Relaxed point defects in Al2CS (P-3m1)

Each is one defect in a periodic cell, named by the atoms that it adds and removes. Nearby atoms may have rearranged, and its site needn't be the most stable one. Unless it was free, the lattice is the bulk crystal's, which may come from another functional.

Al in place of one S atom (Al37C18S17, charge +2, atomic moments summing to 0.4 μB), loosely relaxed in r2SCAN+rVV10:
72
Lattice="10.4771 0 0 5.2385 9.0734 0 0 0 11.6947" pbc="T T T"
Al 1.756 1.002 0.905
Al 5.24 1 0.911
Al 8.724 1.002 0.904
Al 3.496 4.033 0.915
Al 6.984 4.034 0.914
Al 10.478 4.042 0.907
Al 5.24 7.053 0.914
Al 8.74 7.061 0.91
Al 12.219 7.061 0.911
C 3.489 2.01 1.248
C 6.983 2.01 1.249
C 10.475 2.012 1.183
C 6.984 8.062 1.249
C 10.475 8.062 1.234
C 13.967 8.062 1.249
C 5.235 5.036 1.251
C 8.731 5.038 1.251
C 12.218 5.038 1.25
Al 10.48 2.015 3.048
Al 3.529 2.046 3.165
Al 6.95 2.048 3.165
Al 5.24 5.04 3.171
Al 8.689 5.057 3.168
Al 12.268 5.056 3.167
Al 6.98 8.016 3.166
Al 13.981 8.017 3.165
Al 10.48 8.066 3.156
S 1.715 1.026 4.231
S 5.242 1.005 4.249
S 8.769 1.029 4.23
S 10.479 3.986 4.238
S 3.5 4.035 4.265
S 6.983 4.037 4.266
S 5.243 7.052 4.266
S 8.74 7.06 4.254
S 12.222 7.061 4.251
Al 10.476 1.995 6.008
S 3.445 2.026 7.478
S 7.032 2.028 7.477
S 5.239 5.04 7.497
S 8.75 5 7.491
S 12.208 4.996 7.48
S 6.96 8.101 7.493
S 10.478 8.064 7.474
S 14.002 8.102 7.483
Al 1.758 1.004 8.623
Al 5.242 0.994 8.562
Al 8.733 1.011 8.619
Al 3.5 4.037 8.584
Al 6.981 4.038 8.584
Al 10.479 4.044 8.624
Al 5.241 7.05 8.585
Al 8.743 7.062 8.564
Al 12.214 7.065 8.564
C 1.761 1.005 10.514
C 5.244 1.015 10.485
C 8.727 1.005 10.513
C 3.498 4.036 10.503
C 6.989 4.036 10.504
C 10.482 4.047 10.516
C 5.244 7.058 10.504
C 8.734 7.058 10.487
C 12.232 7.058 10.486
Al 3.506 2.026 10.83
Al 6.976 2.025 10.829
Al 10.478 2.016 10.803
Al 5.24 5.04 10.834
Al 8.719 5.047 10.83
Al 12.238 5.046 10.831
Al 6.985 8.048 10.829
Al 10.479 8.065 10.82
Al 13.974 8.05 10.829

Al in place of one S atom (Al37C18S17, charge -2, atomic moments summing to 0.4 μB), relaxed in r2SCAN+rVV10:
72
Lattice="10.4771 0 0 5.2385 9.0734 0 0 0 11.6947" pbc="T T T"
Al 1.743 1.004 0.875
Al 5.239 1.016 0.869
Al 8.739 1.011 0.876
Al 3.486 4.028 0.859
Al 6.979 4.03 0.863
Al 10.473 4.034 0.877
Al 5.234 7.052 0.863
Al 8.726 7.054 0.877
Al 12.231 7.054 0.871
C 3.492 2.015 1.212
C 6.977 2.017 1.218
C 10.478 2.016 1.238
C 5.229 5.033 1.208
C 8.712 5.038 1.222
C 12.225 5.04 1.217
C 6.974 8.048 1.222
C 10.474 8.062 1.225
C 13.969 8.054 1.221
Al 3.503 2.017 3.119
Al 6.981 2.02 3.125
Al 10.484 2.021 3.141
Al 5.237 5.039 3.122
Al 8.724 5.048 3.129
Al 12.23 5.05 3.123
Al 6.987 8.056 3.128
Al 10.48 8.067 3.136
Al 13.971 8.061 3.128
S 1.771 0.998 4.19
S 5.243 1.011 4.217
S 8.724 1.006 4.2
S 3.495 4.032 4.215
S 6.983 4.036 4.218
S 10.481 4.058 4.194
S 5.241 7.054 4.218
S 8.735 7.06 4.22
S 12.228 7.061 4.22
Al 10.514 2.042 6.743
S 7.004 1.986 7.548
S 5.211 5.022 7.509
S 8.706 5.08 7.529
S 7.007 8.017 7.529
S 10.47 8.059 7.513
S 13.95 8.085 7.549
S 3.45 1.975 7.563
S 12.172 5.032 7.561
Al 3.448 4.008 8.547
Al 6.998 4.018 8.539
Al 5.232 7.071 8.539
Al 1.46 1.027 8.556
Al 5.237 1.012 8.561
Al 9.038 1.164 8.583
Al 10.37 3.784 8.557
Al 8.722 7.049 8.579
Al 12.227 7.051 8.565
C 1.759 0.996 10.515
C 5.245 1.006 10.488
C 8.731 1.007 10.523
C 3.487 4.031 10.476
C 6.987 4.034 10.474
C 10.473 4.055 10.519
C 5.239 7.058 10.475
C 8.738 7.062 10.501
C 12.223 7.065 10.492
Al 3.477 1.997 10.772
Al 7 2.001 10.777
Al 10.485 2.023 10.775
Al 5.232 5.036 10.775
Al 8.74 5.039 10.793
Al 12.2 5.038 10.777
Al 6.987 8.072 10.792
Al 10.477 8.064 10.804
Al 13.965 8.083 10.779

Al in place of one C atom (Al37C17S18, charge -1), loosely relaxed in r2SCAN+rVV10:
72
Lattice="10.4771 0 0 5.2385 9.0734 0 0 0 11.6947" pbc="T T T"
Al 1.898 0.915 0.823
Al 8.573 0.915 0.825
Al 10.474 4.21 0.821
Al 5.238 1.006 0.876
Al 3.483 4.026 0.873
Al 6.99 4.029 0.871
Al 5.239 7.059 0.871
Al 8.733 7.057 0.877
Al 12.222 7.056 0.876
C 3.547 2.003 1.177
C 6.918 2.01 1.174
C 5.232 5.033 1.181
C 8.696 5.091 1.18
C 12.243 5.091 1.177
C 7.011 8.006 1.181
C 13.934 8.006 1.176
C 10.473 8.06 1.177
Al 10.469 2.011 1.722
Al 3.42 1.988 3.111
Al 7.073 1.992 3.108
Al 5.24 5.039 3.093
Al 8.791 4.982 3.11
Al 12.163 4.989 3.111
Al 6.965 8.145 3.111
Al 10.478 8.065 3.106
Al 13.995 8.15 3.108
S 5.248 1.022 4.122
Al 10.494 2.03 4.059
S 8.724 7.054 4.132
S 12.241 7.058 4.123
S 3.479 4.024 4.15
S 7 4.024 4.157
S 5.24 7.071 4.157
S 1.949 0.89 4.542
S 8.552 0.902 4.54
S 10.477 4.273 4.544
S 5.234 5.035 7.449
S 10.476 8.063 7.42
S 3.495 2.023 7.455
S 6.977 2.024 7.457
S 10.476 2.013 7.455
S 8.714 5.038 7.454
S 12.234 5.037 7.456
S 6.975 8.049 7.452
S 13.975 8.051 7.456
Al 1.759 0.994 8.527
Al 5.238 0.997 8.521
Al 8.718 0.998 8.529
Al 3.497 4.032 8.536
Al 6.977 4.035 8.535
Al 10.474 4.049 8.527
Al 5.238 7.045 8.535
Al 8.739 7.061 8.518
Al 12.215 7.06 8.52
C 1.774 0.993 10.432
C 5.244 1.006 10.434
C 8.716 0.999 10.435
C 6.981 4.039 10.449
C 10.478 4.067 10.432
C 5.243 7.049 10.45
C 8.741 7.063 10.432
C 12.223 7.063 10.433
C 3.5 4.036 10.451
Al 3.512 2.02 10.767
Al 6.966 2.024 10.767
Al 5.236 5.037 10.8
Al 8.711 5.056 10.765
Al 12.239 5.055 10.767
Al 6.988 8.039 10.765
Al 13.968 8.042 10.766
Al 10.477 8.064 10.787
Al 10.48 2.018 10.863

C in place of one S atom (Al76C39S37, charge -2), relaxed in r2SCAN+rVV10:
152
Lattice="-3.4924 -6.0489 11.6947 -8.7309 -3.0245 -11.6947 1.7462 -15.1223 0" pbc="T T T"
Al -6.972 -14.107 -10.803
Al -8.729 -5.041 -10.802
C -6.985 -16.13 -10.467
C -6.98 -10.077 -10.469
Al -5.232 -13.084 -8.554
Al -6.961 -10.085 -8.558
Al -8.716 -7.064 -8.555
Al -6.979 -4.032 -8.551
Al -6.985 -16.126 -8.548
S -5.233 -17.137 -7.473
S -6.981 -14.106 -7.471
S -8.724 -11.084 -7.478
S -6.975 -8.069 -7.463
S -8.728 -5.045 -7.481
S -5.234 -5.047 -7.478
S -5.25 -11.093 -7.42
S -8.73 -19.144 -4.205
S -3.499 -16.134 -4.207
S -8.72 -13.111 -4.207
S -5.246 -13.109 -4.207
S -1.748 -13.106 -4.195
S -10.471 -10.08 -4.195
S -6.983 -10.079 -4.197
S -3.493 -10.081 -4.196
S -8.729 -7.052 -4.194
S -5.236 -7.055 -4.197
S -6.981 -4.022 -4.203
S -3.491 -4.032 -4.198
C -6.983 -16.128 -3.445
Al -8.587 -17.054 -3.169
Al -5.379 -17.055 -3.168
Al -6.983 -14.275 -3.169
Al -6.983 -20.13 -3.138
Al -10.449 -14.128 -3.14
Al -3.518 -14.127 -3.139
Al -8.723 -11.114 -3.13
Al -5.243 -11.113 -3.129
Al -1.744 -11.09 -3.125
Al -10.475 -8.06 -3.128
Al -6.984 -8.063 -3.126
Al -3.491 -8.064 -3.125
Al -5.254 -5.024 -3.13
Al -3.515 -2.009 -3.13
Al -6.984 -16.13 -1.288
C -10.484 -20.17 -1.21
C -6.983 -20.155 -1.213
C -8.782 -17.168 -1.198
C -5.185 -17.167 -1.198
C -1.733 -17.14 -1.209
C -10.47 -14.116 -1.215
C -6.983 -14.053 -1.198
C -3.496 -14.116 -1.214
C -0.001 -14.116 -1.209
C -8.732 -11.077 -1.209
C -5.234 -11.079 -1.208
C -1.747 -11.091 -1.206
C -10.478 -8.059 -1.209
C -6.985 -8.059 -1.207
C -3.491 -8.064 -1.206
C -0.009 -8.067 -1.209
C -5.23 -5.047 -1.209
C -1.741 -5.04 -1.207
Al -8.742 -19.134 -0.889
Al -5.226 -19.133 -0.888
Al -10.464 -16.149 -0.889
Al -3.502 -16.149 -0.889
Al 0.002 -16.133 -0.88
Al -8.706 -13.105 -0.889
Al -5.26 -13.106 -0.889
Al -1.756 -13.113 -0.884
Al -10.471 -10.076 -0.88
Al -6.983 -10.079 -0.881
Al -3.494 -10.081 -0.88
Al 0.001 -10.081 -0.88
Al -5.236 -7.053 -0.882
Al -1.743 -7.058 -0.881
Al -8.731 -7.042 -0.883
Al -3.49 -4.032 -0.882
Al -8.67 -17.104 0.843
Al -5.297 -17.103 0.843
Al -6.984 -14.184 0.842
Al -6.984 -20.151 0.887
Al -1.756 -17.131 0.892
Al -10.467 -14.119 0.885
Al -3.501 -14.119 0.886
Al -0.001 -14.113 0.892
Al -8.731 -11.102 0.892
Al -5.237 -11.103 0.892
Al -1.742 -11.091 0.893
Al -10.476 -8.063 0.892
Al -6.988 -8.066 0.892
Al -3.492 -8.064 0.892
Al 0.012 -8.058 0.892
Al -5.25 -5.034 0.891
Al -1.745 -5.037 0.891
C -8.725 -19.153 1.228
C -5.243 -19.153 1.226
C -3.495 -16.126 1.227
C 0.001 -16.13 1.225
C -8.731 -13.111 1.225
C -5.237 -13.111 1.226
C -1.745 -13.106 1.224
C -10.476 -10.08 1.226
C -6.984 -10.084 1.224
C -3.49 -10.081 1.225
C 0.003 -10.079 1.226
C -8.731 -7.056 1.224
C -5.239 -7.058 1.224
C -1.746 -7.055 1.225
C -3.494 -4.031 1.224
C 0.001 -4.032 1.222
C -6.984 -16.13 1.308
Al -6.986 -22.163 3.142
Al -5.245 -19.133 3.138
Al -3.514 -16.136 3.139
Al -0.003 -16.133 3.143
Al -8.715 -13.122 3.137
Al -5.254 -13.122 3.138
Al -1.758 -13.113 3.143
Al -6.984 -10.083 3.141
Al -3.495 -10.085 3.141
Al 0.004 -10.08 3.145
Al -5.24 -7.051 3.141
Al -1.74 -7.057 3.142
Al -3.493 -4.031 3.141
Al -6.985 -16.13 3.205
S -6.983 -20.151 4.231
S -3.496 -20.157 4.218
S -1.753 -17.138 4.217
S -3.502 -14.12 4.229
S -0.006 -14.116 4.22
S -5.24 -11.095 4.218
S -1.748 -11.092 4.215
S -6.986 -8.062 4.215
S -3.492 -8.064 4.214
S -1.741 -5.038 4.216
S -5.227 -17.144 4.276
S -6.985 -14.1 4.275
S -1.747 -19.15 7.496
S -3.492 -16.129 7.497
S -5.236 -13.106 7.498
S -1.737 -13.11 7.488
S -3.488 -10.083 7.499
S -5.239 -7.059 7.499
Al -3.494 -20.161 8.567
Al -1.728 -17.12 8.564
Al -3.468 -14.105 8.565
Al -5.236 -11.088 8.568
Al -3.489 -8.066 8.568
C -3.486 -8.063 10.487
Al -1.75 -19.151 10.815
Al -3.478 -10.086 10.81
